Relaxed point defects in RbZnLiO2 (I-4m2)

Each is one defect in a periodic cell, named by the atoms that it adds and removes. Nearby atoms may have rearranged, and its site needn't be the most stable one. Unless it was free, the lattice is the bulk crystal's, which may come from another functional.

One interstitial H atom (HLi12O24Rb12Zn12, charge +1), loosely relaxed in r2SCAN:
61
Lattice="6.9762 -6.9762 0 8.7203 1.7441 -5.748 8.7203 1.7441 5.748" pbc="T T T"
Rb 12.205 -1.752 -5.734
O 10.479 -3.48 -3.81
O 13.972 -3.512 -3.781
O 17.423 -3.515 -3.778
O 7 0.031 -3.78
O 10.452 0.028 -3.78
O 13.945 -0.005 -3.811
Li 10.47 -5.237 -2.871
Li 13.923 -5.232 -2.883
Zn 19.2 -3.484 -2.85
Zn 15.698 -3.362 -2.935
Zn 8.725 -0.122 -2.937
Li 10.499 1.747 -2.874
Zn 12.206 -3.492 -2.843
Li 6.957 -1.762 -2.847
Li 10.489 -1.765 -2.843
Li 13.934 -1.719 -2.844
Li 17.466 -1.724 -2.847
Zn 5.223 -0.002 -2.849
Zn 12.218 0.007 -2.844
O 12.228 -5.234 -1.91
O 8.724 -1.767 -1.894
O 5.23 -1.746 -1.912
O 12.213 -1.742 -1.915
O 15.7 -1.717 -1.893
O 12.2 1.75 -1.91
O 8.728 1.746 -1.849
H 15.695 -5.229 -0.9
Rb 10.405 -3.566 0.016
Rb 6.962 -3.51 -0.039
Rb 20.979 -3.481 -0.009
Rb 13.843 -3.368 0.036
Rb 17.545 -3.402 0.035
Rb 6.863 -0.097 0.036
Rb 10.565 -0.129 0.035
Rb 3.434 -0.024 -0.009
Rb 17.444 0.017 -0.039
Rb 14.002 0.066 0.015
O 8.723 1.745 1.774
O 12.193 -5.233 1.915
O 8.725 -1.77 1.924
O 12.213 -1.742 1.934
O 15.699 -1.714 1.924
O 12.231 1.748 1.915
Zn 13.969 -5.229 2.799
Li 15.698 -3.485 2.801
Li 8.725 -0.002 2.802
Zn 10.454 1.743 2.799
Li 12.214 -3.491 2.88
Zn 6.983 -1.738 2.866
Zn 10.471 -1.744 2.879
Zn 13.953 -1.742 2.879
Zn 17.441 -1.748 2.868
Li 5.234 0.007 2.877
Li 12.209 0.005 2.879
O 10.474 -3.483 3.836
O 13.978 -3.505 3.783
O 17.427 -3.508 3.779
O 6.999 0.022 3.778
O 10.447 0.02 3.784
Rb 8.718 1.74 5.685

One interstitial H atom (HLi12O24Rb12Zn12, charge -1), loosely relaxed in r2SCAN:
61
Lattice="6.9762 -6.9762 0 8.7203 1.7441 -5.748 8.7203 1.7441 5.748" pbc="T T T"
Rb 12.204 -1.728 -5.723
H 15.686 -5.211 -3.834
O 10.434 -3.448 -3.806
O 13.841 -3.404 -3.811
O 10.56 -0.048 -3.816
O 13.977 -0.014 -3.807
Li 13.9 -5.202 -2.99
Zn 15.703 -3.673 -2.952
Li 10.509 1.753 -2.977
Li 17.446 -1.78 -2.855
Li 6.976 -1.684 -2.858
Zn 15.714 -0.045 -2.858
Zn 8.71 0.218 -2.945
Zn 8.702 -3.426 -2.848
Zn 12.157 -3.435 -2.836
Li 13.98 -1.779 -2.839
Li 10.425 -1.678 -2.842
Zn 5.191 0.007 -2.841
Zn 12.249 -0.02 -2.839
O 15.719 -1.819 -1.977
O 8.697 -1.649 -1.975
O 12.16 -5.214 -1.927
O 5.194 -1.743 -1.885
O 19.232 -1.721 -1.876
O 12.26 1.751 -1.922
O 12.204 -1.726 -1.83
O 15.704 -5.223 -1.56
Rb 10.478 -3.467 0.022
Rb 13.96 -3.491 -0.029
Rb 17.436 -3.468 -0.025
Rb 20.948 -3.471 0.029
Rb 3.47 0.022 0.03
Rb 6.978 -0.023 -0.031
Rb 10.448 0.008 -0.029
Rb 13.929 -0.003 0.018
Rb 6.967 -3.546 0.061
Rb 17.435 0.027 0.057
O 8.839 -5.159 1.93
O 12.223 -5.22 1.904
O 15.7 -5.224 1.942
O 8.737 -1.758 1.927
O 12.212 -1.736 1.943
O 15.687 -1.713 1.926
O 15.593 1.701 1.925
O 12.203 1.756 1.901
Zn 13.943 -5.23 2.819
Li 15.699 -3.46 2.822
Li 8.723 -0.013 2.817
Zn 10.483 1.762 2.817
Zn 10.514 -5.213 2.911
Li 12.232 -3.465 2.877
Li 19.165 -3.447 2.857
Zn 10.467 -1.751 2.888
Zn 13.959 -1.72 2.886
Li 5.255 -0.018 2.861
Li 12.197 -0.004 2.874
O 13.965 -3.485 3.794
O 17.431 -3.463 3.787
O 6.991 -0.01 3.782
O 10.466 0.014 3.789
Rb 8.723 1.725 5.384
